Relaxed structures: Fm-3m Ac(111) on R-3m RbLuSe2(11-20)

8 cells of Ac(111) on 2 of RbLuSe2(11-20), with [10-1] along [1-10-1]; the film is strained by +3.0% and −1.6% in the plane and −0.3% along its normal. The learned potential PET-MAD placed the film on the substrate, for up to three pairs of terminations. DFT then relaxed up to 6 Å on each side of the interface, with the rest of the substrate held and the rest of the film rigid, and the same atoms of each slab alone.

The interface (Ac32Lu18Rb18Se36), relaxed in r2SCAN+rVV10:
104
Lattice="2.3735 7.8894 0 -14.2408 0 0 0 0 43.2" pbc="T T F"
Rb -11.866 7.888 7.056
Rb -4.746 7.888 7.056
Se -11.673 2.526 7.327
Se -4.552 2.526 7.327
Se -7.32 5.357 7.323
Se -0.199 5.357 7.323
Lu -9.496 3.947 7.893
Lu -2.376 3.947 7.893
Lu -5.935 3.944 9.324
Lu 1.186 3.944 9.324
Rb -8.306 7.886 9.342
Rb -1.186 7.886 9.342
Se -8.233 2.31 9.566
Se -1.113 2.31 9.566
Se -10.756 5.582 9.563
Se -3.636 5.582 9.563
Se -11.86 2.43 11.529
Se -4.739 2.43 11.529
Se -7.129 5.458 11.528
Se -0.009 5.458 11.528
Lu -9.495 3.945 11.621
Lu -2.374 3.945 11.621
Rb -11.866 7.888 11.611
Rb -4.745 7.888 11.611
Rb -10.681 0 13.607
Rb -3.56 0 13.607
Se -8.307 2.42 13.607
Se -1.187 2.42 13.607
Lu -5.934 3.945 13.607
Lu 1.187 3.945 13.607
Se -10.681 5.47 13.607
Se -3.56 5.47 13.607
Rb -7.12 0 15.662
Rb 0 0 15.662
Se -11.867 2.42 15.662
Se -4.747 2.42 15.662
Lu -9.494 3.945 15.662
Lu -2.373 3.945 15.662
Se -7.12 5.47 15.662
Se 0 5.47 15.662
Rb -10.681 0 17.718
Rb -3.56 0 17.718
Se -8.307 2.42 17.718
Se -1.187 2.42 17.718
Lu -5.934 3.945 17.718
Lu 1.187 3.945 17.718
Se -10.681 5.47 17.718
Se -3.56 5.47 17.718
Lu -9.497 3.94 19.729
Lu -2.376 3.942 19.72
Rb -11.85 7.885 19.738
Rb -4.767 7.875 19.689
Se -11.864 2.41 19.793
Se -4.77 2.427 19.797
Se -7.113 5.446 19.849
Se -0.005 5.476 19.757
Se -8.282 2.366 21.745
Se -1.174 2.428 21.745
Rb -3.58 0.05 21.818
Lu 1.169 3.962 21.848
Se -10.686 5.452 21.784
Se -3.619 5.461 21.752
Lu -5.93 3.893 21.95
Rb -8.287 7.807 22.085
Rb -0.011 0.019 23.63
Rb -4.732 7.871 23.616
Lu -9.556 3.814 23.665
Lu -2.342 3.999 23.658
Se -0.096 5.578 23.798
Se -11.932 2.459 23.943
Se -4.594 2.375 24.065
Se -7.194 5.224 24.192
Ac 1.076 4.284 26.451
Ac -1.529 7.222 26.491
Ac -6.746 2.547 26.561
Ac -10.481 1.494 26.783
Ac -5.402 6.253 26.818
Ac -9.334 5.425 26.997
Ac -2.833 3.302 27.1
Ac -0.179 0.438 27.212
Ac -6.287 0.222 29.871
Ac -12.805 2.193 30.019
Ac -5.146 4.085 30.037
Ac -1.279 5.15 29.964
Ac -7.753 7.07 29.983
Ac -2.452 1.077 30.138
Ac -8.949 3.135 30.074
Ac -11.65 6.05 30.111
Ac -8.678 0.809 33.38
Ac -4.821 1.795 33.38
Ac -0.964 2.781 33.38
Ac -11.348 3.767 33.38
Ac -7.491 4.754 33.38
Ac -3.635 5.74 33.38
Ac 0.222 6.726 33.38
Ac -10.162 7.712 33.38
Ac -0.585 0.536 36.457
Ac -10.969 1.522 36.457
Ac -7.112 2.508 36.457
Ac -3.255 3.494 36.457
Ac 0.602 4.481 36.457
Ac -9.782 5.467 36.457
Ac -5.926 6.453 36.457
Ac -2.069 7.439 36.457

The strained slab of Fm-3m Ac(111) alone (Ac32), relaxed in r2SCAN+rVV10:
32
Lattice="2.3735 7.8894 0 -14.2408 0 0 0 0 22.4" pbc="T T F"
Ac -0.072 0.436 6.375
Ac -10.456 1.422 6.374
Ac -6.599 2.409 6.375
Ac -2.743 3.394 6.375
Ac 1.115 4.381 6.375
Ac -9.27 5.366 6.375
Ac -5.412 6.353 6.375
Ac -1.556 7.339 6.375
Ac -6.268 0.132 9.494
Ac -2.412 1.117 9.494
Ac -12.796 2.105 9.493
Ac -8.939 3.089 9.494
Ac -5.082 4.077 9.494
Ac -1.225 5.062 9.494
Ac -11.608 6.049 9.494
Ac -7.752 7.035 9.494
Ac -8.972 0.948 12.822
Ac -5.115 1.935 12.822
Ac -1.258 2.921 12.822
Ac -11.642 3.907 12.822
Ac -7.785 4.893 12.822
Ac -3.929 5.879 12.822
Ac -0.072 6.865 12.822
Ac -10.456 7.852 12.822
Ac -0.879 0.675 15.899
Ac -11.263 1.662 15.899
Ac -7.406 2.648 15.899
Ac -3.549 3.634 15.899
Ac 0.307 4.62 15.899
Ac -10.076 5.606 15.899
Ac -6.22 6.592 15.899
Ac -2.363 7.579 15.899
